Relaxed surfaces of Sc7SeAs3 (P4/nmm)

Miller indices refer to the conventional cell with roughly a = 4.0 Å, c = 28.2 Å. A slab's termination, or an adsorbate's site, needn't be the most stable one. Unless it was free, the lattice is the bulk crystal's, which may come from another functional.

A (001) slab (6 As, 14 Sc and 2 Se atoms, net moment 2.6 μB), relaxed in r2SCAN with the first 14 atoms held:
22
Lattice="3.9633 0 0 0 3.9633 0 0 0 40.4551" pbc="T T F"
Sc 0 0 12.607
Sc 1.982 1.982 12.607
As 0 1.982 14.694
Sc 1.982 0 15.268
Sc 0 1.982 17.447
As 1.982 0 18.022
Sc 0 0 20.108
Sc 1.982 1.982 20.108
As 0 1.982 22.254
Sc 1.982 0 22.701
Se 1.982 0 25.263
Sc 0 1.982 25.265
Sc 1.982 0 27.825
As 0 1.982 28.27
Se 0 1.982 7.239
Sc 1.982 0 7.796
Sc 0 1.982 9.95
As 1.982 0 10.51
Sc 0 0 30.426
Sc 1.982 1.982 30.426
As 1.982 0 32.555
Sc 0 1.982 32.938

A (113) slab (24 As, 56 Sc and 8 Se atoms, net moment 12.1 μB), relaxed in r2SCAN:
88
Lattice="5.6049 0 0 2.8025 29.3449 0 0 0 24.9462" pbc="T T F"
As 7.006 18.817 7.555
As 4.204 0.141 7.801
Sc 4.204 19.141 7.828
As 4.204 10.728 7.987
Sc 2.787 16.32 8.014
Sc 5.621 16.32 8.014
Sc 1.401 0.467 8.077
Sc 1.401 11.229 8.343
Se 4.204 21.658 8.253
Sc 2.784 26.986 8.271
Sc 5.623 26.986 8.271
Se 1.401 2.987 8.508
Sc 2.819 8.316 8.518
Sc 5.588 8.316 8.518
Sc 7.006 21.48 8.611
Sc 4.204 2.802 8.858
Sc 4.204 13.296 8.883
As 1.401 13.905 8.86
As 7.006 24.505 9.124
Sc 4.204 24.068 9.169
Sc 1.401 5.404 9.417
As 4.204 5.837 9.382
As 4.204 17.86 10.152
Sc 7.006 18.338 10.289
As 4.204 28.546 10.406
Sc 7.006 29.018 10.538
As 1.401 9.843 10.629
Sc 4.204 10.435 10.802
Sc 2.797 15.452 10.833
Sc 5.61 15.452 10.833
Sc 4.204 20.822 10.994
Se 7.006 20.78 11.119
Sc 2.798 26.141 11.089
Sc 5.61 26.141 11.089
Sc 1.401 2.133 11.242
Sc 2.807 7.482 11.342
Sc 5.6 7.482 11.342
Se 4.204 2.117 11.371
Sc 1.401 12.511 11.481
As 4.204 13.079 11.652
Sc 7.006 23.28 11.747
As 4.204 23.707 11.887
Sc 4.204 4.616 11.999
As 1.401 5.047 12.139
As 7.006 17.071 12.807
Sc 4.204 17.502 12.947
As 7.006 27.757 13.059
Sc 4.204 28.184 13.199
As 4.204 9.04 13.294
Sc 1.401 9.607 13.465
Sc 2.807 14.637 13.604
Sc 5.6 14.637 13.604
Se 4.204 20.002 13.575
Sc 7.006 19.986 13.704
Se 1.401 1.338 13.827
Sc 2.807 25.323 13.857
Sc 5.6 25.323 13.857
Sc 4.204 1.297 13.952
Sc 2.797 6.666 14.113
Sc 5.61 6.666 14.113
Sc 4.204 11.684 14.144
As 1.401 12.276 14.317
Sc 4.204 22.446 14.408
As 7.006 22.918 14.54
Sc 1.401 3.781 14.657
As 4.204 4.259 14.794
Sc 7.006 16.715 15.529
As 4.204 16.282 15.564
As 4.204 26.959 15.822
Sc 7.006 27.395 15.777
As 1.401 8.214 16.086
Sc 4.204 8.823 16.063
Sc 4.204 19.317 16.088
Sc 1.401 0.639 16.336
Sc 2.819 13.803 16.428
Sc 5.588 13.803 16.428
Se 7.006 19.132 16.438
Sc 1.401 10.89 16.603
Se 4.204 0.46 16.693
Sc 2.821 24.477 16.675
Sc 5.587 24.477 16.675
Sc 2.787 5.798 16.933
Sc 5.621 5.798 16.933
Sc 7.006 21.652 16.869
As 4.204 11.39 16.959
Sc 4.204 2.978 17.118
As 4.204 21.978 17.146
As 1.401 3.302 17.392

A (100) slab (18 As, 42 Sc and 6 Se atoms, net moment 11.5 μB), relaxed in r2SCAN:
66
Lattice="3.9633 0 0 0 28.1148 0 0 0 24.8082" pbc="T T F"
Sc 1.982 17.504 7.036
Sc 1.982 0.419 7.068
Sc 1.982 9.983 7.161
Se 0 23.001 7.372
Sc 0 12.854 7.537
As 0 15.577 7.492
Sc 0 20.362 7.492
Sc 0 25.642 7.516
As 0 2.394 7.579
As 0 7.987 7.627
Sc 0 5.185 8.051
Sc 0 17.754 9.236
Sc 0 0.101 9.278
As 1.982 19.911 9.312
Sc 1.982 22.996 9.285
Sc 0 10.234 9.365
As 1.982 12.316 9.396
Sc 1.982 15.108 9.411
As 1.982 26.039 9.354
Sc 1.982 2.616 9.504
Sc 1.982 7.728 9.549
Se 1.982 5.171 9.766
Se 0 22.967 11.239
Sc 1.982 17.772 11.322
Sc 0 20.369 11.278
Sc 0 25.563 11.309
Sc 1.982 0.028 11.388
Sc 0 12.931 11.424
As 0 15.712 11.388
As 0 2.123 11.51
Sc 1.982 10.305 11.465
Sc 0 5.153 11.615
As 0 8.199 11.557
Sc 1.982 22.962 13.193
Sc 0 17.81 13.343
As 1.982 19.916 13.251
As 1.982 25.992 13.298
As 1.982 12.403 13.42
Sc 1.982 15.184 13.384
Sc 0 28.086 13.42
Sc 1.982 2.552 13.499
Sc 1.982 7.746 13.53
Sc 0 10.342 13.486
Se 1.982 5.148 13.569
Se 0 22.944 15.042
Sc 0 20.387 15.26
Sc 0 25.499 15.304
Sc 0 13.006 15.397
As 0 15.799 15.412
Sc 1.982 17.88 15.443
As 0 2.076 15.455
Sc 0 5.119 15.523
As 0 8.204 15.496
Sc 1.982 28.013 15.53
Sc 1.982 10.36 15.572
Sc 1.982 22.93 16.758
As 1.982 20.128 17.181
As 1.982 25.721 17.23
Sc 1.982 2.473 17.293
Sc 1.982 7.753 17.317
As 1.982 12.538 17.317
Sc 1.982 15.26 17.271
Se 1.982 5.113 17.436
Sc 0 18.132 17.647
Sc 0 27.696 17.74
Sc 0 10.611 17.773

A (001) slab (6 As, 14 Sc and 2 Se atoms, net moment 2.5 μB), relaxed in r2SCAN with the first 14 atoms held:
22
Lattice="3.9633 0 0 0 3.9633 0 0 0 40.4529" pbc="T T F"
As 0 1.982 12.13
Sc 1.982 0 12.704
Sc 0 1.982 14.883
As 1.982 0 15.457
Sc 0 0 17.544
Sc 1.982 1.982 17.544
As 0 1.982 19.69
Sc 1.982 0 20.137
Se 1.982 0 22.699
Sc 0 1.982 22.701
Sc 1.982 0 25.261
As 0 1.982 25.706
Sc 0 0 27.851
Sc 1.982 1.982 27.851
Sc 0 1.982 7.511
As 1.982 0 7.905
Sc 0 0 10.035
Sc 1.982 1.982 10.035
As 1.982 0 29.943
Sc 0 1.982 30.506
Sc 1.982 0 32.657
Se 0 1.982 33.216

A (112) slab (24 As, 56 Sc and 8 Se atoms, net moment 14.7 μB), relaxed in r2SCAN with the first 34 atoms held:
88
Lattice="5.6049 0 0 0 28.668 0 0 0 26.3362" pbc="T T F"
Sc 0 16.368 11.153
Sc 2.802 16.368 11.153
Sc 1.401 24.21 11.288
As 4.204 24.646 11.374
As 1.401 10.784 11.469
Sc 4.204 11.348 11.581
Sc 1.401 13.485 12.007
As 4.204 14.048 12.119
As 1.401 0.186 12.213
Sc 4.204 0.622 12.3
Sc 0 8.465 12.435
Sc 2.802 8.465 12.435
Sc 1.401 3.133 12.801
Se 4.204 3.135 12.801
As 1.401 18.199 12.947
Sc 4.204 18.637 13.034
Sc 0 26.476 13.168
Sc 2.802 26.476 13.168
Sc 4.204 5.647 13.302
As 1.401 6.086 13.389
Se 4.204 21.15 13.535
Sc 1.401 21.152 13.535
Sc 0 15.82 13.901
Sc 2.802 15.82 13.901
Sc 4.204 23.662 14.036
As 1.401 24.099 14.123
As 4.204 10.237 14.217
Sc 1.401 10.8 14.329
Sc 4.204 12.937 14.755
As 1.401 13.5 14.868
Sc 1.401 0.075 15.049
As 4.204 28.306 14.962
Sc 0 7.917 15.183
Sc 2.802 7.917 15.183
As 1.401 19.391 7.547
Sc 0.003 27.602 7.576
Sc 2.799 27.602 7.576
Sc 4.204 19.74 7.792
Se 4.204 22.28 8.005
Sc 0.016 16.956 8.258
Sc 2.787 16.956 8.258
Sc 1.401 22.141 8.347
As 1.401 25.208 8.561
As 4.204 11.376 8.747
Sc 4.204 24.769 8.664
Sc 1.401 11.91 9.043
As 1.401 14.634 9.302
As 4.204 0.774 9.394
Sc 4.204 14.029 9.369
Sc 2.818 9.034 9.538
Sc 5.59 9.034 9.538
Sc 1.401 1.145 9.662
Se 1.401 3.718 9.948
As 4.204 18.704 10.234
Sc 4.204 3.645 10.262
Sc 1.401 19.177 10.32
Sc 0.001 27.043 10.371
Sc 2.802 27.043 10.371
As 4.204 6.647 10.589
Sc 1.401 6.212 10.658
Sc 4.204 21.696 10.831
Se 1.401 21.678 10.904
Se 1.401 2.618 15.419
Sc 4.204 2.605 15.495
As 4.204 17.626 15.744
Sc 1.401 18.051 15.676
Sc 1.401 5.118 16.019
As 4.204 5.588 16.105
Sc 4.204 20.672 16.071
Sc 0.002 25.875 16.166
Sc 2.801 25.875 16.166
Se 1.401 20.536 16.375
Sc 1.401 23.085 16.571
Sc 2.818 15.247 16.798
Sc 5.589 15.247 16.798
As 4.204 23.427 16.81
As 1.401 9.657 17.03
Sc 4.204 10.26 16.964
Sc 1.401 12.377 17.295
As 4.204 12.91 17.591
Sc 4.204 28.29 17.602
As 1.401 27.903 17.688
Sc 1.401 2.131 17.966
Sc 0.016 7.348 18.077
Sc 2.786 7.348 18.077
Se 4.204 2.061 18.319
Sc 4.204 4.587 18.562
As 1.401 4.918 18.792

A (112) slab (24 As, 56 Sc and 8 Se atoms, net moment 15.7 μB), relaxed in r2SCAN with the first 35 atoms held:
88
Lattice="5.6049 0 0 0 28.668 0 0 0 25.7994" pbc="T T F"
As 1.401 19.295 10.932
Sc 4.204 19.733 11.019
Sc 0 27.572 11.153
Sc 2.802 27.572 11.153
Sc 4.204 6.743 11.287
As 1.401 7.182 11.374
Sc 1.401 22.248 11.52
Se 4.204 22.246 11.52
Sc 0 16.916 11.886
Sc 2.802 16.916 11.886
Sc 4.204 24.758 12.021
As 1.401 25.194 12.108
As 4.204 11.332 12.202
Sc 1.401 11.895 12.314
Sc 4.204 14.033 12.74
As 4.204 0.734 12.947
As 1.401 14.596 12.853
Sc 1.401 1.17 13.034
Sc 0 9.012 13.168
Sc 2.802 9.012 13.168
Se 1.401 3.683 13.535
Sc 4.204 3.681 13.534
As 4.204 18.747 13.68
Sc 1.401 19.185 13.768
Sc 0 27.024 13.902
Sc 2.802 27.024 13.902
Sc 1.401 6.195 14.035
As 4.204 6.634 14.123
Se 1.401 21.698 14.268
Sc 4.204 21.7 14.269
Sc 0 16.368 14.635
Sc 2.802 16.368 14.635
Sc 1.401 24.21 14.769
As 4.204 24.646 14.856
As 1.401 10.784 14.95
As 4.204 1.913 7.545
Sc 2.803 10.115 7.571
Sc 5.604 10.115 7.571
Sc 1.401 2.261 7.796
Se 1.401 4.802 8.005
As 4.204 19.94 8.244
Sc 4.204 4.662 8.347
Sc 2.821 28.145 8.264
Sc 5.586 28.145 8.264
Sc 1.401 20.292 8.48
As 4.204 7.732 8.563
Sc 1.401 7.29 8.666
Se 1.401 22.843 8.681
Sc 2.818 17.504 8.987
Sc 5.59 17.504 8.987
Sc 4.204 22.712 8.983
As 1.401 11.914 9.346
As 4.204 25.765 9.305
Sc 1.401 25.333 9.382
Sc 4.204 12.427 9.673
As 4.204 15.179 10.029
Sc 1.401 14.594 10.093
As 1.401 1.24 10.239
Sc 4.204 1.709 10.318
Sc 2.804 9.58 10.367
Sc 5.603 9.58 10.367
Sc 1.401 4.215 10.829
Se 4.204 4.21 10.904
Sc 4.204 11.355 15.054
Sc 1.401 13.509 15.48
As 4.204 14.103 15.585
Sc 4.204 0.581 15.675
As 1.401 0.155 15.752
Sc 1.401 3.206 16.07
Sc 0.001 8.412 16.132
Sc 2.802 8.412 16.132
Se 4.204 3.064 16.377
Sc 4.204 18.623 16.403
As 1.401 18.194 16.475
Sc 4.204 5.603 16.57
As 1.401 5.976 16.81
Sc 1.401 21.238 16.806
Sc 0.018 26.441 16.797
Sc 2.785 26.441 16.797
Se 4.204 21.109 17.107
Sc 4.204 23.659 17.311
Sc 0.017 15.836 17.531
Sc 2.786 15.836 17.531
As 1.401 24.009 17.547
Sc 1.401 10.95 17.614
As 4.204 10.294 17.689
Sc 4.204 12.955 17.996
As 1.401 13.521 18.328

A (114) slab (24 As, 56 Sc and 8 Se atoms, net moment 13.5 μB), relaxed in r2SCAN with the first 34 atoms held:
88
Lattice="5.6049 0 0 0 30.2671 0 0 0 25.214" pbc="T T F"
Sc 0 8.536 10.662
Sc 2.802 8.536 10.662
Sc 0 16.541 10.836
Sc 2.802 16.541 10.836
Sc 4.204 5.608 11.003
As 1.401 6.024 11.168
Sc 1.401 13.551 11.153
As 4.204 14.084 11.365
Se 1.401 21.849 11.444
Sc 4.204 21.851 11.445
As 4.204 29.665 11.544
Sc 1.401 30.078 11.708
Sc 0 27.153 12.051
Sc 2.802 27.153 12.051
Sc 1.401 24.228 12.393
As 4.204 24.642 12.558
Se 1.401 2.191 12.657
Sc 4.204 2.189 12.656
As 4.204 9.955 12.736
Sc 1.401 10.489 12.949
As 1.401 18.016 12.933
Sc 4.204 18.431 13.098
Sc 0 7.498 13.265
Sc 2.802 7.498 13.265
Sc 0 15.503 13.44
Sc 2.802 15.503 13.44
Sc 1.401 4.571 13.606
As 4.204 4.986 13.772
Sc 4.204 12.513 13.756
As 1.401 13.046 13.968
Sc 1.401 20.813 14.048
Se 4.204 20.811 14.047
As 1.401 28.627 14.147
Sc 4.204 29.04 14.312
Se 1.401 4.193 7.424
As 4.204 12.074 7.563
As 1.401 20.169 7.819
Sc 4.204 4.551 7.88
Sc 2.815 9.632 7.911
Sc 5.592 9.632 7.911
Sc 1.401 12.544 7.96
Sc 0.015 17.646 8.093
Sc 2.788 17.646 8.093
Sc 4.204 20.469 8.125
Sc 1.401 6.607 8.5
As 4.204 7.154 8.543
Sc 4.204 14.567 8.658
As 1.401 15.176 8.702
Se 4.204 22.946 8.762
As 1.401 0.433 8.981
Sc 1.401 22.76 9.035
Sc 4.204 0.754 9.269
Sc 0.019 28.225 9.311
Sc 2.784 28.225 9.311
Sc 4.204 25.263 9.908
As 1.401 25.7 9.905
Sc 1.401 3.161 10.006
Se 4.204 3.172 10.113
As 1.401 10.956 10.124
Sc 4.204 11.529 10.339
As 4.204 19.011 10.346
Sc 1.401 19.458 10.515
Sc 2.805 26.1 14.694
Sc 5.603 26.1 14.694
Sc 4.204 23.19 14.982
Sc 1.401 1.213 15.145
As 1.401 23.628 15.149
Se 4.204 1.147 15.313
As 1.401 8.868 15.398
Sc 4.204 9.476 15.441
As 4.204 16.947 15.582
Sc 1.401 17.382 15.591
Sc 4.204 3.584 16.017
Sc 0.015 6.401 16.011
Sc 2.787 6.401 16.011
Sc 1.401 11.499 16.151
Sc 2.818 14.414 16.185
Sc 5.59 14.414 16.185
As 1.401 3.882 16.308
As 4.204 11.97 16.538
Sc 4.204 19.893 16.457
Se 1.401 19.705 16.726
As 4.204 27.448 16.783
Sc 1.401 28.011 16.799
Sc 1.401 22.178 17.379
Sc 2.823 24.999 17.405
Sc 5.585 24.999 17.405
As 4.204 22.478 17.684

A (111) slab (24 As, 56 Sc and 8 Se atoms, net moment 15.3 μB), relaxed in r2SCAN:
88
Lattice="5.6049 0 0 2.8025 28.2541 0 0 0 25.629" pbc="T T F"
As 4.204 2.041 7.497
Sc 2.8 17.849 7.549
Sc 5.607 17.849 7.549
Sc 1.401 2.398 7.695
Se 1.401 4.941 7.652
Sc 4.204 4.91 8.043
As 4.204 7.85 8.008
Sc 1.401 7.434 8.14
As 1.401 12.321 8.442
Sc 2.784 27.94 8.453
Sc 5.624 27.94 8.453
Sc 4.204 12.903 8.706
As 4.204 15.613 8.771
Sc 7.006 14.993 8.923
Sc 2.804 10.027 9.315
Sc 5.604 10.027 9.315
As 7.006 19.734 9.261
Sc 4.204 20.136 9.477
Se 4.204 22.716 9.453
Sc 7.006 22.683 9.839
As 7.006 25.679 9.773
Sc 4.204 25.256 9.909
As 1.401 1.647 10.237
Sc 4.204 2.131 10.272
Sc 2.803 17.468 10.443
Sc 5.605 17.468 10.443
Sc 1.401 4.668 10.495
Se 4.204 4.689 10.634
Sc 4.204 7.273 10.712
As 1.401 7.759 10.773
As 4.204 11.902 11.189
Sc 1.401 12.519 11.261
Sc 2.798 27.679 11.379
Sc 5.609 27.679 11.379
Sc 4.204 14.687 11.589
As 7.006 15.27 11.673
As 4.204 19.402 12.116
Sc 7.006 19.859 12.138
Sc 2.804 9.72 12.309
Sc 5.604 9.72 12.309
Sc 4.204 22.459 12.315
Se 7.006 22.424 12.43
Sc 7.006 25.003 12.589
As 4.204 25.456 12.641
As 4.204 1.408 12.988
Sc 1.401 1.861 13.04
Se 1.401 4.44 13.199
Sc 4.204 4.406 13.314
Sc 2.804 17.144 13.32
Sc 5.604 17.144 13.32
Sc 1.401 7.006 13.491
As 4.204 7.462 13.513
As 1.401 11.594 13.956
Sc 4.204 12.177 14.04
Sc 2.807 27.439 14.25
Sc 5.6 27.439 14.25
Sc 7.006 14.345 14.368
As 4.204 14.963 14.44
As 7.006 19.105 14.856
Sc 4.204 19.592 14.917
Se 4.204 22.175 14.995
Sc 7.006 22.197 15.134
Sc 2.803 9.396 15.186
Sc 5.605 9.396 15.186
Sc 4.204 24.733 15.357
As 7.006 25.217 15.392
Sc 4.204 1.608 15.72
Sc 1.401 4.182 15.79
As 1.401 1.186 15.856
Se 4.204 4.149 16.176
Sc 4.204 6.728 16.152
Sc 2.804 16.838 16.314
Sc 5.604 16.838 16.314
As 1.401 7.13 16.368
Sc 1.401 11.871 16.706
As 4.204 11.252 16.858
Sc 4.204 13.962 16.923
As 7.006 14.543 17.187
Sc 2.821 27.179 17.176
Sc 5.586 27.179 17.176
Sc 7.006 19.431 17.488
As 4.204 19.015 17.621
Sc 4.204 21.954 17.586
Sc 7.006 24.466 17.934
Se 7.006 21.923 17.977
Sc 2.8 9.016 18.08
Sc 5.607 9.016 18.08
As 4.204 24.823 18.132

A (110) slab (24 As, 56 Sc and 8 Se atoms, net moment 11.5 μB), relaxed in r2SCAN with the first 38 atoms held:
88
Lattice="5.6049 0 0 0 28.1148 0 0 0 26.1098" pbc="T T F"
As 4.204 2.145 11.654
Sc 1.401 2.59 11.654
Sc 4.204 5.15 11.654
Se 1.401 5.152 11.654
Sc 1.401 7.714 11.654
As 4.204 8.161 11.654
As 1.401 12.393 11.654
Sc 4.204 12.968 11.654
Sc 1.401 15.147 11.654
As 4.204 15.721 11.654
As 1.401 19.954 11.654
Sc 4.204 20.401 11.654
Sc 1.401 22.965 11.654
Se 4.204 22.963 11.654
Sc 4.204 25.525 11.654
As 1.401 25.969 11.654
Sc 0 0 13.055
Sc 2.802 0 13.055
Sc 0 10.307 13.055
Sc 2.802 10.307 13.055
Sc 0 17.808 13.055
Sc 2.802 17.808 13.055
As 1.401 2.145 14.456
Sc 4.204 2.59 14.456
Sc 1.401 5.15 14.456
Se 4.204 5.152 14.456
Sc 4.204 7.714 14.456
As 1.401 8.161 14.456
As 4.204 12.393 14.456
Sc 1.401 12.968 14.456
Sc 4.204 15.147 14.456
As 1.401 15.721 14.456
As 4.204 19.954 14.456
Sc 1.401 20.401 14.456
Se 1.401 22.963 14.456
Sc 4.204 22.965 14.456
Sc 1.401 25.525 14.456
As 4.204 25.969 14.456
Sc 0 0 7.616
Sc 5.563 10.214 7.612
Sc 0.042 17.901 7.612
Se 4.165 5.143 8.745
Se 1.44 22.971 8.745
As 1.362 2.229 8.839
As 1.36 8.054 8.85
As 4.245 12.424 8.784
As 1.36 15.691 8.784
As 4.245 20.061 8.85
As 4.243 25.886 8.839
Sc 4.199 2.588 8.999
Sc 4.193 7.701 8.983
Sc 1.395 13 9.034
Sc 4.21 15.115 9.034
Sc 1.412 20.414 8.983
Sc 1.406 25.527 8.999
Sc 1.345 5.141 9.078
Sc 4.26 22.973 9.078
Sc 2.802 0 9.846
Sc 2.791 10.287 9.851
Sc 2.814 17.828 9.851
Sc 0 0 10.321
Sc 5.604 10.302 10.308
Sc 0.001 17.813 10.308
Sc 2.802 0 15.789
Sc 2.801 10.302 15.802
Sc 2.804 17.813 15.802
Sc 0 0 16.264
Sc 5.593 10.287 16.259
Sc 0.012 17.828 16.259
Sc 4.148 5.141 17.032
Sc 1.457 22.973 17.032
Sc 1.397 2.588 17.111
Sc 1.39 7.701 17.126
Sc 4.197 13 17.076
Sc 1.408 15.115 17.076
Sc 4.214 20.414 17.126
Sc 4.208 25.527 17.111
As 4.165 2.229 17.271
As 4.162 8.054 17.26
As 1.442 12.424 17.326
As 4.163 15.691 17.326
As 1.443 20.061 17.26
As 1.44 25.886 17.271
Se 1.363 5.143 17.364
Se 4.242 22.971 17.364
Sc 2.802 0 18.494
Sc 2.76 10.214 18.498
Sc 2.845 17.901 18.498

A (101) slab (18 As, 42 Sc and 6 Se atoms, net moment 13.4 μB), relaxed in r2SCAN:
66
Lattice="3.9633 0 0 0 28.3927 0 0 0 26.3573" pbc="T T F"
Sc 1.982 9.962 7.413
As 0 8.115 7.49
Sc 0 27.559 7.885
Sc 1.982 22.844 8.079
As 1.982 25.55 8.094
Sc 0 12.609 8.237
Sc 1.982 17.127 8.393
As 0 15.239 8.595
Sc 1.982 1.889 8.692
Se 1.982 4.486 9.006
Sc 1.982 7.134 9.137
Sc 0 19.886 9.27
Sc 0 9.723 9.664
Se 0 22.425 9.761
As 1.982 11.71 9.928
Sc 0 24.995 9.971
Sc 1.982 27.517 10.106
Sc 1.982 14.464 10.445
As 0 1.243 10.465
Sc 0 17.112 10.643
Sc 0 4.241 10.87
As 1.982 19.203 11.089
As 0 7.265 11.308
Sc 1.982 9.34 11.648
Sc 1.982 22.161 11.603
As 1.982 25.179 11.986
Sc 0 12.003 12.067
Sc 0 27.273 12.181
Sc 1.982 1.428 12.484
As 0 14.778 12.451
Sc 1.982 16.825 12.739
Se 1.982 3.999 12.802
Sc 0 19.362 13.083
Sc 1.982 6.541 13.274
Sc 0 9.079 13.618
Se 0 21.904 13.555
As 1.982 11.125 13.907
Sc 0 24.475 13.873
Sc 1.982 27.023 14.177
Sc 1.982 13.9 14.29
As 0 0.724 14.372
Sc 0 16.564 14.709
Sc 0 3.742 14.755
As 1.982 18.638 15.049
As 0 6.7 15.268
Sc 1.982 21.662 15.487
Sc 1.982 8.791 15.714
Sc 0 11.439 15.912
As 1.982 24.66 15.893
Sc 0 26.779 16.251
Sc 1.982 0.908 16.386
As 0 14.194 16.43
Se 1.982 3.478 16.597
Sc 1.982 16.18 16.693
Sc 1.982 6.018 17.087
Sc 0 18.769 17.22
Se 0 21.417 17.352
Sc 0 24.014 17.666
As 1.982 10.664 17.763
Sc 0 8.776 17.964
Sc 1.982 13.294 18.12
As 0 0.353 18.263
Sc 0 3.059 18.278
Sc 1.982 26.737 18.472
Sc 0 15.941 18.944
As 1.982 17.788 18.868
